Relaxed surfaces of Cu2MgSiSe2S2 (Pmn21)

Miller indices refer to the conventional cell with roughly a = 7.7 Å, b = 6.5 Å, c = 6.3 Å. A slab's termination, or an adsorbate's site, needn't be the most stable one. Unless it was free, the lattice is the bulk crystal's, which may come from another functional.

A (010) slab (8 Cu, 4 Mg, 8 S, 8 Se and 4 Si atoms), relaxed in r2SCAN+rVV10:
32
Lattice="6.3249 0 0 0 7.6999 0 0 0 25.3746" pbc="T T F"
S 3.416 1.74 7.079
S 3.416 5.96 7.079
Cu 1.354 1.94 7.78
Cu 1.354 5.76 7.78
Se 0.049 0 7.985
Si 4.067 0 8.132
Mg 3.905 3.85 8.254
Se 0.202 3.85 8.473
Se 3.448 0 10.349
Mg 0.848 0 10.445
Si 0.913 3.85 10.657
Se 3.191 3.85 10.704
Cu 4.255 1.894 11.62
Cu 4.255 5.806 11.62
S 0.185 2.094 11.653
S 0.185 5.606 11.653
S 3.348 1.756 13.721
S 3.348 5.943 13.721
Cu 1.093 1.956 13.755
Cu 1.093 5.744 13.755
Se 0.029 0 14.671
Si 4.075 0 14.718
Mg 4.01 3.85 14.929
Se 0.286 3.85 15.025
Se 3.365 0 16.902
Mg 0.743 0 17.121
Si 0.904 3.85 17.243
Se 3.211 3.85 17.39
Cu 4.517 1.91 17.594
Cu 4.517 5.79 17.594
S 0.253 2.11 18.296
S 0.253 5.59 18.296

A (110) slab (12 Cu, 6 Mg, 12 S, 12 Se and 6 Si atoms), relaxed in r2SCAN+rVV10:
48
Lattice="6.3249 0 0 0 10.1203 0 0 0 28.5228" pbc="T T F"
Se 0.34 0.318 7.073
S 3.284 7.717 7.763
Cu 1.209 8.491 8.053
Mg 4.476 9.774 8.111
S 0.277 3.614 8.474
Si 0.919 1.648 8.839
Se 3.218 1.734 8.769
Cu 4.519 3.663 9.115
Se 6.319 7.092 9.527
Si 4.021 7.123 9.662
Cu 1.02 4.958 10.118
S 3.28 5.176 10.127
S 0.21 0.897 10.76
Cu 4.262 0.872 10.776
Se 3.452 8.689 11.246
Mg 0.857 8.684 11.347
Mg 4.013 4.314 12.311
Se 0.258 4.403 12.344
Cu 1.09 2.117 12.487
S 3.345 1.957 12.613
Cu 4.249 8.021 13.423
S 0.174 7.838 13.579
Si 0.909 5.861 13.976
Se 3.188 5.957 14.058
Se 0.025 1.234 14.464
Si 4.072 1.33 14.546
S 3.337 9.473 14.944
Cu 1.086 9.29 15.1
S 0.183 5.234 15.909
Cu 4.253 5.074 16.036
Se 3.42 2.788 16.179
Mg 0.85 2.877 16.212
Mg 4.019 8.627 17.175
Se 0.29 8.622 17.277
Cu 1.099 6.319 17.747
S 3.373 6.294 17.763
S 0.117 2.015 18.396
Cu 4.182 2.233 18.405
Si 0.859 0.068 18.861
Se 3.156 0.099 18.996
Cu 1.356 3.528 19.408
Si 4.082 5.543 19.683
Se 0.056 5.458 19.754
S 3.439 3.577 20.049
Mg 1.314 7.538 20.412
Cu 4.372 8.821 20.47
S 0.121 9.594 20.76
Se 3.502 6.874 21.45
